Relaxed point defects in BiSbWO6 (Pca21)

Each is one defect in a periodic cell, named by the atoms that it adds and removes. Nearby atoms may have rearranged, and its site needn't be the most stable one. Unless it was free, the lattice is the bulk crystal's, which may come from another functional.

N in place of one O atom (Bi16NO95Sb16W16, charge +1), loosely relaxed in r2SCAN:
144
Lattice="0 0 -11.1748 10.95 0 -5.5874 0 -16.3472 0" pbc="T T T"
O 10.584 -10.459 -16.311
O 9.524 -8.137 -15.341
O 9.842 -0.069 -15.347
O 9.557 -12.633 -15.177
O 9.481 -4.325 -14.946
Sb 8.401 -1.189 -14.429
Bi 10.825 -9.43 -14.141
Bi 8.079 -6.903 -14.139
W 8.271 -12.306 -13.95
W 10.934 -4.086 -13.917
W 5.446 -4.004 -13.887
O 8.613 -10.51 -13.594
O 7.934 -14.105 -13.495
O 5.826 -5.817 -13.53
O 10.653 -2.243 -13.519
O 5.11 -2.206 -13.428
O 4.172 -8.157 -12.565
O 6.909 -8.191 -12.56
O 6.589 -16.258 -12.494
O 9.644 -8.157 -12.542
O 9.345 -0.069 -12.544
O 9.748 -12.505 -12.391
O 4.265 -12.446 -12.366
O 6.974 -3.789 -12.373
O 3.782 -16.201 -12.217
O 6.972 -12.02 -12.172
O 9.668 -4.314 -12.156
O 4.192 -4.324 -12.135
Sb 10.795 -1.218 -11.722
Sb 2.15 -15.267 -11.646
Sb 8.038 -15.123 -11.647
Sb 5.253 -1.127 -11.535
Bi 8.329 -9.424 -11.35
Bi 5.613 -6.882 -11.382
Bi 2.88 -9.395 -11.304
W 5.527 -12.25 -11.126
W 0.071 -12.221 -11.135
W 2.73 -4.072 -11.119
W 8.21 -4.071 -11.129
N 0.703 -14.107 -10.798
O 2.383 -5.866 -10.753
O 7.825 -5.869 -10.778
O 5.79 -14.065 -10.683
O 5.178 -10.46 -10.724
O 10.643 -10.507 -10.715
O 3.094 -2.263 -10.659
O 8.51 -2.265 -10.675
O 1.749 -16.235 -9.842
O 1.338 -8.209 -9.765
O 6.795 -8.196 -9.77
O 9.52 -8.168 -9.759
O 7.031 -16.261 -9.727
O 4.047 -8.159 -9.748
O 9.724 -0.075 -9.728
O 3.973 -12.494 -9.586
O 9.474 -12.527 -9.565
O 1.232 -3.843 -9.579
O 6.694 -3.842 -9.57
O 4.378 -0.067 -9.618
O 6.792 -12.016 -9.357
O 9.483 -4.403 -9.376
O 1.293 -11.917 -9.335
O 4 -4.346 -9.336
Sb 0.235 -15.064 -8.953
Sb 8.323 -1.237 -8.857
Sb 5.673 -15.072 -8.817
Sb 2.993 -1.256 -8.808
Bi 5.375 -9.431 -8.553
Bi 8.087 -6.917 -8.565
Bi 10.835 -9.425 -8.537
Bi 2.622 -6.921 -8.539
W 2.742 -12.253 -8.323
W 8.229 -12.275 -8.314
W 5.452 -4.089 -8.317
W 10.912 -4.11 -8.33
O 2.409 -14.092 -7.956
O 0.35 -5.871 -7.952
O 7.938 -14.105 -7.896
O 3.132 -10.482 -7.903
O 8.592 -10.489 -7.927
O 5.815 -5.87 -7.936
O 10.521 -2.307 -7.918
O 5.122 -2.241 -7.906
O 1.183 -16.302 -7.016
O 1.439 -8.184 -6.954
O 4.17 -8.158 -6.956
O 6.912 -8.177 -6.959
O 9.65 -8.145 -6.964
O 6.615 -16.261 -6.93
O 3.893 -0.06 -6.914
O 9.305 -0.122 -6.922
O 4.244 -12.565 -6.782
O 9.77 -12.529 -6.778
O 1.499 -3.829 -6.782
O 6.952 -3.814 -6.777
O 6.932 -12.034 -6.569
O 1.492 -12.056 -6.535
O 9.639 -4.356 -6.542
O 4.194 -4.303 -6.538
Sb 2.542 -15.114 -6.104
Sb 8.048 -15.134 -6.05
Sb 10.619 -1.374 -6.056
Sb 5.313 -1.208 -6.064
Bi 8.34 -9.418 -5.753
Bi 0.121 -6.92 -5.753
Bi 2.862 -9.437 -5.749
Bi 5.585 -6.916 -5.747
W 0.02 -12.289 -5.529
W 5.486 -12.306 -5.532
W 2.732 -4.076 -5.519
W 8.183 -4.076 -5.517
O 0.228 -14.154 -5.163
O 2.391 -5.856 -5.151
O 5.8 -14.126 -5.117
O 5.094 -10.533 -5.122
O 7.81 -5.853 -5.123
O 2.989 -2.217 -5.106
O 8.537 -2.237 -5.136
O 1.538 -16.273 -4.194
O 1.305 -8.179 -4.155
O 4.052 -8.157 -4.165
O 6.779 -8.196 -4.168
O 7.062 -16.27 -4.126
O 4.293 -0.031 -4.1
O 1.216 -3.831 -3.978
O 6.699 -3.756 -3.969
O 4.001 -12.628 -3.939
O 1.308 -12.174 -3.756
O 6.836 -12.054 -3.82
O 4.005 -4.27 -3.758
Sb 0.081 -15.142 -3.347
Sb 5.644 -15.104 -3.266
Sb 2.854 -1.21 -3.334
Bi 5.357 -9.443 -2.969
Bi 2.629 -6.927 -2.943
W 2.757 -12.287 -2.7
O 3.086 -10.495 -2.484
O 0.352 -5.88 -2.331
O 2.42 -14.097 -2.055
O 1.447 -8.191 -1.362
O 1.029 -0.135 -1.443
O 1.491 -3.798 -1.197
O 1.481 -11.874 -0.997
Bi 0.133 -6.911 -0.164

N in place of one O atom (Bi16NO95Sb16W16, atomic moments summing to 0.8 μB), loosely relaxed in r2SCAN:
144
Lattice="0 0 -11.1748 10.95 0 -5.5874 0 -16.3472 0" pbc="T T T"
O 10.596 -10.469 -16.381
O 9.511 -8.16 -15.349
O 9.844 -0.026 -15.199
O 9.42 -12.469 -15.139
O 9.492 -4.327 -14.933
Sb 8.385 -1.198 -14.396
Bi 8.08 -6.916 -14.152
Bi 10.807 -9.441 -14.133
W 8.159 -12.266 -13.889
W 5.468 -4.068 -13.916
W 10.944 -4.074 -13.907
O 7.893 -14.105 -13.494
O 8.534 -10.466 -13.515
O 5.842 -5.856 -13.544
O 10.621 -2.254 -13.465
O 5.174 -2.245 -13.488
O 4.161 -8.161 -12.56
O 6.887 -8.195 -12.566
O 6.655 -16.291 -12.515
O 9.63 -8.167 -12.544
O 3.936 -0.062 -12.52
O 9.356 -0.041 -12.495
O 4.282 -12.542 -12.434
O 9.743 -12.53 -12.396
O 6.998 -3.814 -12.378
O 6.981 -12.05 -12.114
O 4.215 -4.335 -12.142
O 9.69 -4.328 -12.128
Sb 2.614 -15.136 -11.683
Sb 5.334 -1.232 -11.659
Sb 8.013 -15.08 -11.641
Sb 10.714 -1.23 -11.625
Bi 8.303 -9.457 -11.358
Bi 2.855 -9.439 -11.345
Bi 5.59 -6.924 -11.347
W 5.446 -12.278 -11.118
W 10.948 -12.263 -11.112
W 2.756 -4.085 -11.118
W 8.225 -4.074 -11.115
W 0.024 -12.264 -11.043
O 5.153 -10.459 -10.808
O 5.818 -14.13 -10.726
O 10.542 -10.481 -10.724
O 2.389 -5.868 -10.735
O 7.86 -5.857 -10.744
O 3.078 -2.262 -10.696
O 8.554 -2.232 -10.701
O 0.321 -14.113 -10.512
O 1.295 -8.203 -9.753
O 4.037 -8.152 -9.769
O 6.765 -8.178 -9.762
O 9.505 -8.16 -9.75
O 7.059 -16.28 -9.725
O 4.334 -0.077 -9.727
O 9.796 -0.062 -9.724
O 1.629 -0.019 -9.73
N 3.973 -12.497 -9.628
O 1.237 -3.82 -9.575
O 6.726 -3.808 -9.574
O 9.469 -12.555 -9.545
O 6.79 -12.024 -9.352
O 1.237 -11.932 -9.351
O 4.033 -4.326 -9.349
O 9.49 -4.313 -9.342
Sb 5.641 -15.103 -8.892
Sb 2.984 -1.29 -8.855
Sb 8.374 -1.21 -8.858
Sb 0.345 -15.213 -8.808
Bi 5.325 -9.453 -8.564
Bi 10.811 -9.443 -8.557
Bi 2.599 -6.924 -8.551
Bi 8.081 -6.928 -8.55
W 2.768 -12.247 -8.385
W 8.215 -12.3 -8.302
W 5.482 -4.061 -8.317
W 10.944 -4.075 -8.316
O 2.199 -14.14 -7.98
O 3.141 -10.437 -7.96
O 7.915 -14.126 -7.89
O 8.599 -10.516 -7.904
O 0.349 -5.867 -7.948
O 5.846 -5.846 -7.931
O 5.164 -2.228 -7.914
O 10.675 -2.235 -7.897
O 1.063 -16.229 -6.989
O 1.412 -8.209 -6.974
O 4.169 -8.152 -6.975
O 6.905 -8.199 -6.964
O 9.633 -8.16 -6.958
O 6.636 -16.278 -6.916
O 3.858 -0.052 -6.94
O 9.388 -0.052 -6.91
O 4.202 -12.599 -6.805
O 1.515 -3.831 -6.796
O 6.996 -3.782 -6.786
O 9.745 -12.585 -6.722
O 6.915 -12.059 -6.558
O 4.213 -4.305 -6.552
O 1.473 -11.965 -6.478
O 9.689 -4.295 -6.543
Sb 2.532 -15.076 -6.11
Sb 8.051 -15.121 -6.054
Sb 5.294 -1.192 -6.059
Sb 10.81 -1.216 -6.087
Bi 2.86 -9.466 -5.802
Bi 8.327 -9.449 -5.762
Bi 0.105 -6.938 -5.754
Bi 5.596 -6.92 -5.762
W 5.445 -12.303 -5.549
W 2.745 -4.079 -5.534
W 8.226 -4.042 -5.52
O 5.099 -10.505 -5.201
O 2.39 -5.867 -5.168
O 7.855 -5.84 -5.158
O 0.326 -14.105 -5.127
O 5.757 -14.113 -5.097
O 3.023 -2.242 -5.118
O 8.541 -2.227 -5.074
O 1.577 -16.27 -4.198
O 1.29 -8.199 -4.172
O 4.039 -8.163 -4.175
O 6.772 -8.193 -4.175
O 4.31 -0.053 -4.154
O 7.056 -16.291 -4.116
O 3.924 -12.508 -4.021
O 1.235 -3.837 -3.988
O 6.711 -3.809 -3.992
O 6.714 -12.024 -3.759
O 4.016 -4.32 -3.771
O 1.238 -12.024 -3.721
Sb 0.177 -15.108 -3.3
Sb 5.639 -15.13 -3.263
Sb 2.891 -1.214 -3.313
Bi 5.342 -9.43 -2.97
Bi 2.606 -6.936 -2.976
W 2.713 -12.283 -2.734
O 0.345 -5.861 -2.352
O 2.462 -14.125 -2.336
O 3.073 -10.499 -2.333
O 1.184 -16.282 -1.356
O 1.428 -8.194 -1.371
O 1.524 -3.827 -1.202
O 1.478 -12.1 -0.923
Bi 0.111 -6.932 -0.167

N in place of one O atom (Bi16NO95Sb16W16, charge -1), loosely relaxed in r2SCAN:
144
Lattice="0 0 -11.1748 10.95 0 -5.5874 0 -16.3472 0" pbc="T T T"
O 10.597 -10.459 -16.336
O 9.515 -8.161 -15.338
O 9.759 -0.05 -15.306
O 9.417 -12.486 -15.153
O 9.475 -4.316 -14.92
Sb 8.359 -1.21 -14.44
Bi 10.82 -9.469 -14.153
Bi 8.086 -6.929 -14.136
W 8.176 -12.275 -13.881
W 5.462 -4.072 -13.906
W 10.938 -4.075 -13.904
O 7.934 -14.119 -13.496
O 8.546 -10.469 -13.528
O 5.818 -5.864 -13.527
O 5.206 -2.245 -13.485
O 10.681 -2.248 -13.484
O 4.161 -8.157 -12.555
O 6.896 -8.196 -12.557
O 6.673 -16.307 -12.516
O 9.632 -8.168 -12.545
O 9.405 -0.051 -12.51
O 3.935 -0.046 -12.514
O 4.293 -12.515 -12.444
O 9.742 -12.512 -12.392
O 7.006 -3.835 -12.39
O 7.002 -12.063 -12.105
O 4.224 -4.303 -12.117
O 9.699 -4.306 -12.118
Sb 8.058 -15.116 -11.657
Sb 5.331 -1.218 -11.657
Sb 10.807 -1.209 -11.653
Sb 2.592 -15.129 -11.649
Bi 8.314 -9.46 -11.357
Bi 2.864 -9.453 -11.349
Bi 5.594 -6.926 -11.345
W 0.036 -12.265 -11.077
W 5.452 -12.272 -11.122
W 2.748 -4.071 -11.111
W 8.223 -4.073 -11.113
O 5.185 -10.44 -10.817
O 0.278 -14.108 -10.682
O 5.799 -14.125 -10.729
O 10.569 -10.477 -10.732
O 2.395 -5.868 -10.743
O 7.866 -5.867 -10.748
O 3.009 -2.244 -10.684
O 8.483 -2.247 -10.682
O 1.301 -8.206 -9.756
O 4.037 -8.155 -9.766
O 6.768 -8.19 -9.759
O 9.505 -8.162 -9.75
O 1.537 -16.3 -9.723
O 7.014 -16.297 -9.724
O 4.27 -0.036 -9.736
O 9.749 -0.049 -9.717
N 3.996 -12.474 -9.646
O 9.454 -12.515 -9.555
O 6.694 -3.85 -9.587
O 1.22 -3.85 -9.586
O 1.235 -12.01 -9.349
O 6.772 -12.031 -9.342
O 3.999 -4.313 -9.332
O 9.476 -4.318 -9.334
Sb 0.15 -15.111 -8.855
Sb 5.608 -15.1 -8.902
Sb 2.881 -1.205 -8.856
Sb 8.346 -1.21 -8.858
Bi 5.314 -9.469 -8.576
Bi 10.811 -9.447 -8.561
Bi 2.602 -6.934 -8.553
Bi 8.073 -6.93 -8.552
W 2.789 -12.272 -8.393
W 8.211 -12.279 -8.301
W 5.462 -4.07 -8.317
W 10.936 -4.073 -8.315
O 3.12 -10.439 -7.953
O 2.449 -14.127 -7.929
O 7.945 -14.108 -7.886
O 8.562 -10.478 -7.928
O 0.343 -5.87 -7.94
O 5.814 -5.864 -7.937
O 5.206 -2.241 -7.905
O 10.676 -2.249 -7.893
O 1.424 -8.205 -6.965
O 4.171 -8.16 -6.972
O 6.902 -8.204 -6.96
O 9.638 -8.157 -6.958
O 1.196 -16.301 -6.934
O 6.681 -16.294 -6.915
O 3.939 -0.037 -6.941
O 9.41 -0.048 -6.92
O 4.262 -12.519 -6.806
O 9.752 -12.5 -6.766
O 1.529 -3.84 -6.803
O 7.004 -3.835 -6.803
O 1.484 -12.009 -6.482
O 6.96 -12.046 -6.525
O 4.223 -4.299 -6.531
O 9.698 -4.307 -6.53
Sb 2.592 -15.092 -6.119
Sb 8.077 -15.125 -6.058
Sb 5.331 -1.199 -6.072
Sb 10.807 -1.212 -6.054
Bi 2.863 -9.482 -5.817
Bi 8.338 -9.449 -5.765
Bi 0.112 -6.938 -5.759
Bi 5.593 -6.932 -5.76
W 0.005 -12.272 -5.523
W 5.476 -12.282 -5.529
W 2.746 -4.073 -5.526
W 8.221 -4.072 -5.525
O 5.127 -10.482 -5.168
O 2.394 -5.869 -5.162
O 7.867 -5.866 -5.155
O 0.278 -14.108 -5.105
O 5.742 -14.108 -5.097
O 2.998 -2.244 -5.102
O 8.485 -2.246 -5.097
O 1.289 -8.2 -4.167
O 4.042 -8.163 -4.173
O 6.777 -8.199 -4.166
O 1.528 -16.299 -4.126
O 7.012 -16.302 -4.126
O 4.279 -0.054 -4.131
O 3.932 -12.5 -4.021
O 1.219 -3.852 -3.997
O 6.693 -3.845 -4.001
O 1.244 -12.026 -3.727
O 6.717 -12.038 -3.736
O 3.999 -4.314 -3.748
Sb 0.136 -15.12 -3.28
Sb 5.611 -15.135 -3.269
Sb 2.867 -1.211 -3.28
Bi 5.339 -9.439 -2.966
Bi 2.608 -6.936 -2.977
W 2.717 -12.276 -2.734
O 3.08 -10.48 -2.355
O 2.455 -14.102 -2.312
O 0.342 -5.867 -2.345
O 1.431 -8.203 -1.37
O 1.196 -16.301 -1.328
O 1.53 -3.838 -1.212
O 1.497 -12.038 -0.937
Bi 0.123 -6.926 -0.174

N in place of one O atom (Bi16NO95Sb16W16, charge +3, atomic moments summing to 1.5 μB), loosely relaxed in r2SCAN:
144
Lattice="0 0 -11.1748 10.95 0 -5.5874 0 -16.3472 0" pbc="T T T"
O 10.726 -10.355 -16.447
O 9.531 -8.146 -15.331
O 9.543 -12.436 -15.167
O 9.501 -4.337 -14.968
O 9.627 -0.055 -14.955
Sb 8.211 -1.344 -14.423
Bi 10.85 -9.371 -14.064
Bi 8.1 -6.915 -14.133
W 8.232 -12.264 -13.932
W 5.468 -4.116 -13.911
W 10.935 -4.085 -13.914
Sb 10.376 -15.135 -13.627
O 8.099 -14.123 -13.504
O 8.507 -10.475 -13.525
O 5.823 -5.898 -13.546
O 5.256 -2.265 -13.503
O 10.561 -2.305 -13.391
O 4.18 -8.169 -12.555
O 4.067 -0.087 -12.632
O 6.721 -16.299 -12.479
O 6.926 -8.192 -12.542
O 9.647 -8.145 -12.547
O 4.242 -12.543 -12.37
O 9.719 -12.435 -12.36
O 6.989 -3.869 -12.343
O 9.409 -0.002 -12.289
O 6.94 -12.132 -12.183
O 4.194 -4.345 -12.17
O 9.677 -4.391 -12.12
Sb 2.795 -15.162 -11.822
Sb 5.397 -1.291 -11.707
Sb 10.76 -1.341 -11.551
Sb 7.845 -15.062 -11.409
Bi 2.86 -9.413 -11.325
Bi 8.334 -9.429 -11.332
Bi 5.602 -6.932 -11.333
W 5.492 -12.267 -11.13
W 0.024 -12.117 -11.129
W 2.766 -4.083 -11.102
W 8.235 -4.105 -11.095
N 0.266 -14.21 -10.872
O 5.187 -10.487 -10.802
O 5.791 -14.164 -10.713
O 10.674 -10.459 -10.74
O 2.379 -5.866 -10.737
O 7.865 -5.871 -10.686
O 8.59 -2.244 -10.697
O 3.21 -2.316 -10.598
O 0.722 -15.028 -10.054
O 4.056 -8.154 -9.765
O 9.539 -8.147 -9.759
O 7.051 -16.252 -9.704
O 1.318 -8.189 -9.742
O 6.793 -8.208 -9.744
O 9.763 -0.068 -9.676
O 4.275 -0.026 -9.686
O 4.015 -12.521 -9.591
O 9.493 -12.483 -9.551
O 1.292 -12.11 -9.45
O 1.253 -3.801 -9.549
O 6.732 -3.806 -9.535
O 6.778 -12.072 -9.392
O 4.061 -4.437 -9.36
O 9.524 -4.303 -9.334
Sb 5.59 -15.097 -8.822
Sb 8.382 -1.236 -8.835
Sb 3.222 -1.386 -8.697
Bi 2.617 -6.902 -8.554
Bi 5.359 -9.424 -8.532
Bi 10.84 -9.421 -8.542
Bi 8.113 -6.937 -8.532
W 2.727 -12.308 -8.365
W 8.214 -12.258 -8.326
W 5.481 -4.141 -8.311
O 2.499 -14.128 -7.953
O 3.03 -10.511 -7.981
O 8.53 -10.465 -7.968
O 0.357 -5.876 -7.958
O 4.94 -2.248 -8.014
O 7.974 -14.104 -7.886
O 5.86 -5.893 -7.944
O 10.684 -2.209 -7.862
O 1.011 -16.243 -7.03
O 1.412 -8.21 -6.968
O 4.16 -8.178 -6.969
O 6.881 -8.222 -6.955
O 9.634 -8.142 -6.962
O 6.629 -16.274 -6.929
O 3.88 -0.109 -6.935
O 9.424 -0.037 -6.892
O 4.249 -12.499 -6.818
O 9.721 -12.436 -6.762
O 1.517 -3.852 -6.787
O 6.935 -3.748 -6.789
O 1.468 -12.093 -6.59
O 6.946 -12.045 -6.586
O 4.214 -4.352 -6.565
O 9.655 -4.273 -6.57
Sb 2.518 -15.12 -6.163
Sb 8.059 -15.11 -6.084
Sb 10.847 -1.206 -6.103
Sb 5.332 -1.15 -5.925
Bi 2.857 -9.457 -5.767
Bi 8.312 -9.41 -5.757
Bi 5.574 -6.953 -5.723
Bi 0.136 -6.907 -5.739
W 5.484 -12.272 -5.563
W 0.022 -12.25 -5.528
W 2.755 -4.102 -5.537
W 8.196 -4.066 -5.544
O 5.153 -10.484 -5.178
O 2.385 -5.879 -5.154
O 7.85 -5.852 -5.214
O 3.032 -2.248 -5.155
O 0.235 -14.126 -5.146
O 5.757 -14.123 -5.149
O 8.484 -2.236 -5.065
O 1.521 -16.338 -4.2
O 1.324 -8.196 -4.157
O 4.06 -8.172 -4.174
O 6.798 -8.198 -4.174
O 4.289 -0.065 -4.238
O 6.905 -0.073 -4.188
O 4.026 -12.503 -4.001
O 6.729 -3.869 -3.975
O 1.266 -3.816 -3.962
O 1.322 -12.095 -3.798
O 6.8 -12.076 -3.811
O 4.029 -4.321 -3.786
Sb 2.855 -1.255 -3.354
Sb 0.161 -15.117 -3.331
Sb 5.617 -15.124 -3.34
Bi 5.369 -9.444 -2.962
Bi 2.638 -6.934 -2.947
W 2.77 -12.277 -2.758
W 0.018 -4.069 -2.709
O 2.57 -14.162 -2.383
O 3.099 -10.5 -2.382
O 0.38 -5.835 -2.326
O 1.438 -8.186 -1.36
O 1.321 -0.022 -1.336
O 1.512 -3.759 -1.153
O 1.479 -12.072 -1.015
Bi 0.117 -6.923 -0.14

N in place of one O atom (Bi16NO95Sb16W16, charge +2, atomic moments summing to 0.8 μB), loosely relaxed in r2SCAN:
144
Lattice="0 0 -11.1748 10.95 0 -5.5874 0 -16.3472 0" pbc="T T T"
O 10.656 -10.452 -16.376
O 9.537 -8.162 -15.346
O 9.481 -12.46 -15.153
O 9.502 -4.333 -14.971
O 9.64 -0.047 -15.002
Sb 8.225 -1.322 -14.425
Bi 10.831 -9.463 -14.161
Bi 8.11 -6.942 -14.117
W 8.204 -12.262 -13.921
W 5.47 -4.115 -13.909
W 10.935 -4.089 -13.916
Sb 10.46 -15.11 -13.726
O 8.01 -14.112 -13.481
O 8.517 -10.463 -13.534
O 5.837 -5.891 -13.539
O 5.236 -2.264 -13.505
O 10.571 -2.299 -13.412
O 4.179 -8.16 -12.552
O 9.644 -8.164 -12.56
O 4.022 -0.075 -12.628
O 6.706 -16.296 -12.492
O 6.927 -8.188 -12.533
O 9.42 -16.338 -12.354
O 4.238 -12.509 -12.359
O 9.697 -12.447 -12.353
O 6.987 -3.856 -12.344
O 6.939 -12.078 -12.156
O 4.195 -4.352 -12.171
O 9.675 -4.379 -12.127
Sb 2.725 -15.127 -11.808
Sb 5.366 -1.268 -11.712
Sb 10.752 -1.313 -11.582
Sb 7.882 -15.055 -11.477
Bi 2.851 -9.436 -11.352
Bi 8.346 -9.445 -11.348
Bi 5.596 -6.942 -11.323
W 0.049 -12.263 -11.132
W 5.485 -12.255 -11.116
W 2.765 -4.094 -11.104
W 8.233 -4.099 -11.097
N 0.439 -14.137 -10.809
O 5.174 -10.476 -10.768
O 5.802 -14.143 -10.716
O 10.642 -10.463 -10.743
O 2.377 -5.877 -10.749
O 7.868 -5.861 -10.688
O 8.583 -2.232 -10.709
O 3.205 -2.325 -10.597
O 0.799 -15.079 -10.013
O 1.318 -8.219 -9.764
O 4.053 -8.167 -9.76
O 9.54 -8.166 -9.751
O 7.044 -16.262 -9.715
O 6.793 -8.206 -9.738
O 9.767 -0.065 -9.694
O 4.279 -0.026 -9.687
O 4.027 -12.52 -9.572
O 1.255 -3.817 -9.552
O 9.488 -12.507 -9.546
O 6.729 -3.794 -9.538
O 1.316 -12.069 -9.426
O 6.785 -12.057 -9.365
O 4.063 -4.447 -9.363
O 9.52 -4.286 -9.337
Sb 8.375 -1.23 -8.86
Sb 5.61 -15.094 -8.839
Sb 3.22 -1.378 -8.704
Bi 5.363 -9.43 -8.53
Bi 10.854 -9.437 -8.537
Bi 8.124 -6.957 -8.521
Bi 2.615 -6.941 -8.547
W 2.74 -12.291 -8.347
W 8.221 -12.285 -8.308
W 5.481 -4.144 -8.313
O 3.058 -10.495 -7.966
O 0.345 -5.881 -7.96
O 4.931 -2.25 -8.009
O 2.496 -14.112 -7.936
O 7.935 -14.127 -7.895
O 8.574 -10.501 -7.924
O 5.875 -5.89 -7.95
O 10.687 -2.207 -7.856
O 1.019 -16.216 -7.059
O 1.433 -8.215 -6.969
O 4.174 -8.17 -6.966
O 6.909 -8.234 -6.955
O 9.651 -8.168 -6.959
O 6.617 -16.279 -6.916
O 3.867 -0.117 -6.926
O 9.421 -0.022 -6.889
O 9.721 -12.557 -6.76
O 4.24 -12.493 -6.79
O 1.515 -3.853 -6.789
O 6.933 -3.743 -6.788
O 1.451 -12.067 -6.598
O 6.943 -12.059 -6.558
O 4.211 -4.361 -6.567
O 9.654 -4.267 -6.571
Sb 2.527 -15.108 -6.153
Sb 8.043 -15.114 -6.075
Sb 10.841 -1.186 -6.098
Sb 5.32 -1.156 -5.923
Bi 2.862 -9.451 -5.766
Bi 8.359 -9.469 -5.753
Bi 0.127 -6.937 -5.763
Bi 5.609 -6.968 -5.716
W 5.476 -12.268 -5.532
W 0.012 -12.25 -5.533
W 2.754 -4.105 -5.538
W 8.195 -4.061 -5.544
O 5.153 -10.471 -5.168
O 2.381 -5.878 -5.152
O 7.858 -5.846 -5.217
O 0.261 -14.116 -5.146
O 5.745 -14.121 -5.125
O 3.039 -2.257 -5.148
O 8.486 -2.23 -5.066
O 1.53 -16.329 -4.208
O 1.33 -8.206 -4.161
O 4.071 -8.157 -4.176
O 6.804 -8.2 -4.163
O 4.289 -0.073 -4.23
O 6.907 -0.056 -4.174
O 4.003 -12.486 -3.98
O 6.729 -3.861 -3.977
O 1.265 -3.815 -3.963
O 6.755 -12.058 -3.781
O 1.306 -12.049 -3.812
O 4.033 -4.334 -3.785
Sb 0.164 -15.118 -3.328
Sb 5.603 -15.119 -3.319
Sb 2.852 -1.251 -3.342
Bi 5.363 -9.452 -2.961
Bi 2.638 -6.933 -2.957
W 2.73 -12.234 -2.739
W 0.015 -4.063 -2.71
O 2.53 -14.121 -2.374
O 3.137 -10.448 -2.42
O 0.368 -5.833 -2.329
O 1.436 -8.192 -1.373
O 1.292 -0.007 -1.37
O 1.515 -3.768 -1.157
O 1.489 -11.935 -1.061
Bi 0.123 -6.932 -0.145
